Relaxed crystal structures

Ta2CN (P4/mmm), relaxed in r2SCAN:
{"group": "P4/mmm", "cell": {"a": 3.129, "c": 4.434}, "sites": [["C", "1a", 0, 0, 0], ["Ta", "1c", 0.5, 0.5, 0], ["Ta", "1b", 0, 0, 0.5], ["N", "1d", 0.5, 0.5, 0.5]]}

Ta2CN (P63/mmc), relaxed in r2SCAN:
{"group": "P6_3/mmc", "cell": {"a": 3.12, "c": 10.53}, "sites": [["Ta", "4f", "1/3", "2/3", 0.1124], ["N", "2d", "1/3", "2/3", 0.75], ["C", "2a", 0, 0, 0]]}

Re2TcC (P-6m2), relaxed in PBE:
{"group": "P-6m2", "cell": {"a": 2.837, "c": 7.129}, "sites": [["Re", "2h", "1/3", "2/3", 0.196], ["C", "1a", 0, 0, 0], ["Tc", "1b", 0, 0, 0.5]]}

W2IrC (P-6m2), relaxed in PBE:
{"group": "P-6m2", "cell": {"a": 2.872, "c": 7.252}, "sites": [["W", "2h", "1/3", "2/3", 0.1946], ["C", "1a", 0, 0, 0], ["Ir", "1b", 0, 0, 0.5]]}

Re2TcC (P-3m1), relaxed in PBE:
{"group": "P-3m1", "cell": {"a": 2.837, "c": 14.247}, "sites": [["Re", "2d", "1/3", "2/3", 0.0755], ["C", "2d", "2/3", "1/3", 0.1746], ["Re", "2d", "1/3", "2/3", 0.2723], ["Tc", "2d", "2/3", "1/3", 0.4235]]}

Tc2OsC (P-6m2), relaxed in PBE:
{"group": "P-6m2", "cell": {"a": 2.82, "c": 7.037}, "sites": [["Tc", "2h", "1/3", "2/3", 0.195], ["C", "1a", 0, 0, 0], ["Os", "1b", 0, 0, 0.5]]}

ReTc2C (P-6m2), relaxed in r2SCAN:
{"group": "P-6m2", "cell": {"a": 2.814, "c": 7.082}, "sites": [["Tc", "2h", "1/3", "2/3", 0.1945], ["C", "1a", 0, 0, 0], ["Re", "1b", 0, 0, 0.5]]}

Tc2OsC (P-3m1), relaxed in r2SCAN:
{"group": "P-3m1", "cell": {"a": 2.804, "c": 14.043}, "sites": [["Tc", "2d", "1/3", "2/3", 0.0758], ["C", "2d", "2/3", "1/3", 0.1744], ["Tc", "2d", "1/3", "2/3", 0.2718], ["Os", "2d", "2/3", "1/3", 0.4229]]}

Tc2OsC (P3m1), relaxed in r2SCAN:
{"group": "P3m1", "cell": {"a": 2.806, "c": 21.04}, "sites": [["Os", "1c", "2/3", "1/3", 0], ["Tc", "1b", "1/3", "2/3", 0.1016], ["C", "1c", "2/3", "1/3", 0.1665], ["Tc", "1b", "1/3", "2/3", 0.2325], ["Tc", "1c", "2/3", "1/3", 0.3335], ["C", "1b", "1/3", "2/3", 0.3993], ["Tc", "1c", "2/3", "1/3", 0.4643], ["Os", "1b", "1/3", "2/3", 0.565], ["Os", "1c", "2/3", "1/3", 0.668], ["Tc", "1b", "1/3", "2/3", 0.7685], ["C", "1c", "2/3", "1/3", 0.8337], ["Tc", "1b", "1/3", "2/3", 0.8986]]}
